Relaxed structures: P63/mmc Ru(0001) on P42/mnm MgF2(101)

4 cells of Ru(0001) on 1 of MgF2(101), with [1-100] along [010]; the film is strained by +1.8% and −1.9% in the plane and +0.2% along its normal. The learned potential PET-MAD placed the film on the substrate, for up to three pairs of terminations. DFT then relaxed up to 6 Å on each side of the interface, with the rest of the substrate held and the rest of the film rigid, and the same atoms of each slab alone.

The interface (F32Mg16Ru24), relaxed in r2SCAN+rVV10:
72
Lattice="4.5863 0 0 0 5.495 0 0 0 46.08" pbc="T T F"
F 0.908 2.258 7.08
F 1.381 5.004 7.078
Mg 0.13 0.723 7.867
Mg 2.162 3.471 7.866
F 3.187 1.837 8.533
F 3.69 4.585 8.535
F 0.902 0.598 9.657
F 1.39 3.345 9.657
Mg 2.314 1.75 10.367
Mg 4.566 4.497 10.368
F 3.191 0.156 11.132
F 3.689 2.903 11.132
F 1.388 1.682 12.143
F 0.905 4.429 12.143
Mg 2.293 0.093 12.907
Mg 0 2.84 12.907
F 3.682 1.252 13.672
F 3.198 3.999 13.672
F 1.388 0.015 14.669
F 0.905 2.762 14.669
Mg 0 1.173 15.433
Mg 2.293 3.921 15.433
F 3.198 2.332 16.198
F 3.682 5.08 16.198
F 0.905 1.095 17.195
F 1.388 3.842 17.195
Mg 2.293 2.254 17.96
Mg 0 5.001 17.96
F 3.198 0.665 18.724
F 3.682 3.413 18.724
F 1.388 2.175 19.721
F 0.905 4.923 19.721
Mg 2.293 0.587 20.486
Mg 0 3.334 20.486
F 3.69 1.737 21.251
F 3.189 4.483 21.251
F 1.4 0.513 22.263
F 0.895 3.259 22.262
Mg 4.585 1.659 23.028
Mg 2.295 4.408 23.029
F 3.704 0.052 23.779
F 3.176 2.8 23.777
F 0.902 1.58 24.812
F 1.391 4.327 24.816
Mg 2.296 2.713 25.564
Mg 0 5.462 25.568
F 3.236 1.168 26.244
F 3.639 3.919 26.253
Ru 3.406 1.155 28.5
Ru 3.406 3.896 28.504
Ru 1.127 2.501 28.553
Ru 1.13 5.288 28.552
Ru 1.86 1.147 30.586
Ru 4.159 2.522 30.558
Ru 1.861 3.89 30.582
Ru 4.164 5.268 30.553
Ru 3.42 1.144 32.693
Ru 1.118 2.519 32.698
Ru 3.42 3.895 32.696
Ru 1.118 5.265 32.702
Ru 1.855 1.144 34.841
Ru 4.149 2.518 34.841
Ru 1.855 3.892 34.841
Ru 4.149 5.266 34.841
Ru 3.4 1.145 36.993
Ru 1.106 2.519 36.993
Ru 3.4 3.893 36.993
Ru 1.106 5.266 36.993
Ru 1.85 1.145 39.048
Ru 4.143 2.519 39.048
Ru 1.85 3.893 39.048
Ru 4.143 5.266 39.048

The strained slab of P63/mmc Ru(0001) alone (Ru24), relaxed in r2SCAN+rVV10:
24
Lattice="4.5863 0 0 0 5.495 0 0 0 24" pbc="T T F"
Ru 3.413 1.122 6.744
Ru 1.12 2.495 6.744
Ru 3.413 3.869 6.744
Ru 1.12 5.243 6.744
Ru 1.86 1.122 8.791
Ru 4.153 2.495 8.791
Ru 1.86 3.869 8.791
Ru 4.153 5.243 8.791
Ru 3.413 1.122 10.918
Ru 1.12 2.495 10.918
Ru 3.413 3.869 10.918
Ru 1.12 5.243 10.918
Ru 1.864 1.122 13.059
Ru 4.157 2.496 13.059
Ru 1.864 3.869 13.059
Ru 4.157 5.243 13.059
Ru 3.408 1.123 15.21
Ru 1.115 2.496 15.21
Ru 3.408 3.87 15.21
Ru 1.115 5.244 15.21
Ru 1.858 1.123 17.266
Ru 4.151 2.496 17.266
Ru 1.858 3.87 17.266
Ru 4.151 5.244 17.266
